Relaxed surfaces of La2MoN3 (Immm)

Miller indices refer to the conventional cell with roughly a = 3.6 Å, b = 4.0 Å, c = 13.0 Å. A slab's termination, or an adsorbate's site, needn't be the most stable one. Unless it was free, the lattice is the bulk crystal's, which may come from another functional.

A (001) slab (4 La, 2 Mo and 6 N atoms), relaxed in RPBE:
12
Lattice="3.6672 0 0 0 4.0472 0 0 0 26.2837" pbc="T T F"
N 0 0 7.855
La 1.834 2.024 7.991
Mo 0 0 9.839
N 0 2.024 9.842
La 1.834 2.024 11.785
N 0 0 11.908
N 1.834 2.024 14.376
La 0 0 14.499
N 1.834 0 16.441
Mo 1.834 2.024 16.444
La 0 0 18.292
N 1.834 2.024 18.429

A (001) slab with H added as an adsorbate (1 H, 8 La, 4 Mo and 12 N atoms), relaxed in RPBE with the first 16 atoms held:
25
Lattice="3.6672 4.0472 0 -3.6672 4.0472 0 0 0 26.2837" pbc="T T F"
N 0 0 6.605
N 0 4.047 6.605
La -1.834 2.024 6.741
La 1.834 2.024 6.741
Mo 0 0 8.589
N 0 2.024 8.592
Mo 0 4.047 8.589
N 0 6.071 8.592
La -1.834 2.024 10.535
La 1.834 2.024 10.535
N 0 0 10.658
N 0 4.047 10.658
N -1.834 2.024 13.126
N 1.834 2.024 13.126
La 0 0 13.249
La 0 4.047 13.249
Mo 1.603 6.071 15.098
N -1.835 4.021 15.227
N 1.832 4.073 15.227
Mo -1.6 6.071 15.218
La 0.015 0.172 17.063
La 0.015 3.876 17.063
N 1.695 2.024 17.176
N -1.752 2.024 17.483
H 1.309 6.071 18.334

A (001) slab (8 La, 4 Mo and 12 N atoms), relaxed in RPBE with the first 16 atoms held:
24
Lattice="3.6672 4.0472 0 -3.6672 4.0472 0 0 0 26.2837" pbc="T T F"
N 0 0 6.605
N 0 4.047 6.605
La -1.834 2.024 6.741
La 1.834 2.024 6.741
Mo 0 0 8.589
N 0 2.024 8.592
Mo 0 4.047 8.589
N 0 6.071 8.592
La -1.834 2.024 10.535
La 1.834 2.024 10.535
N 0 0 10.658
N 0 4.047 10.658
N -1.834 2.024 13.126
N 1.834 2.024 13.126
La 0 0 13.249
La 0 4.047 13.249
N -1.833 4.047 15.181
N 1.834 4.047 15.181
Mo -1.77 6.071 15.188
Mo 1.769 6.071 15.187
La -0.002 0.118 17.043
La -0.002 3.929 17.043
N -1.683 2.024 17.165
N 1.686 2.024 17.166

A (001) slab with Cl added as an adsorbate (1 Cl, 8 La, 4 Mo and 12 N atoms), relaxed in RPBE with the first 16 atoms held:
25
Lattice="3.6672 4.0472 0 -3.6672 4.0472 0 0 0 26.2837" pbc="T T F"
N 0 0 6.605
N 0 4.047 6.605
La -1.834 2.024 6.741
La 1.834 2.024 6.741
Mo 0 0 8.589
N 0 2.024 8.592
Mo 0 4.047 8.589
N 0 6.071 8.592
La -1.834 2.024 10.535
La 1.834 2.024 10.535
N 0 0 10.658
N 0 4.047 10.658
N -1.834 2.024 13.126
N 1.834 2.024 13.126
La 0 0 13.249
La 0 4.047 13.249
N 1.836 4.047 15.038
Mo 1.832 2.053 15.221
Mo 1.835 6.049 15.22
N -1.836 4.048 15.281
N 1.836 2.273 17.101
N 1.824 5.81 17.096
La -3.643 4.047 17.222
La -0.025 4.052 17.223
Cl -1.827 4.036 19.5

A (001) slab with Cl added as an adsorbate (1 Cl, 8 La, 4 Mo and 12 N atoms), relaxed in RPBE with the first 16 atoms held:
25
Lattice="3.6672 4.0472 0 -3.6672 4.0472 0 0 0 26.2837" pbc="T T F"
N 0 0 6.605
N 0 4.047 6.605
La -1.834 2.024 6.741
La 1.834 2.024 6.741
Mo 0 0 8.589
N 0 2.024 8.592
Mo 0 4.047 8.589
N 0 6.071 8.592
La -1.834 2.024 10.535
La 1.834 2.024 10.535
N 0 0 10.658
N 0 4.047 10.658
N -1.834 2.024 13.126
N 1.834 2.024 13.126
La 0 0 13.249
La 0 4.047 13.249
N -1.816 4.043 15.084
Mo -1.782 2.111 15.208
Mo 1.783 2.063 15.21
N 1.837 4.054 15.255
N -1.837 5.81 17.078
N 1.5 6.176 17.078
La 0.093 4.196 17.242
La 0.002 8.083 17.207
Cl 1.938 4.051 19.527
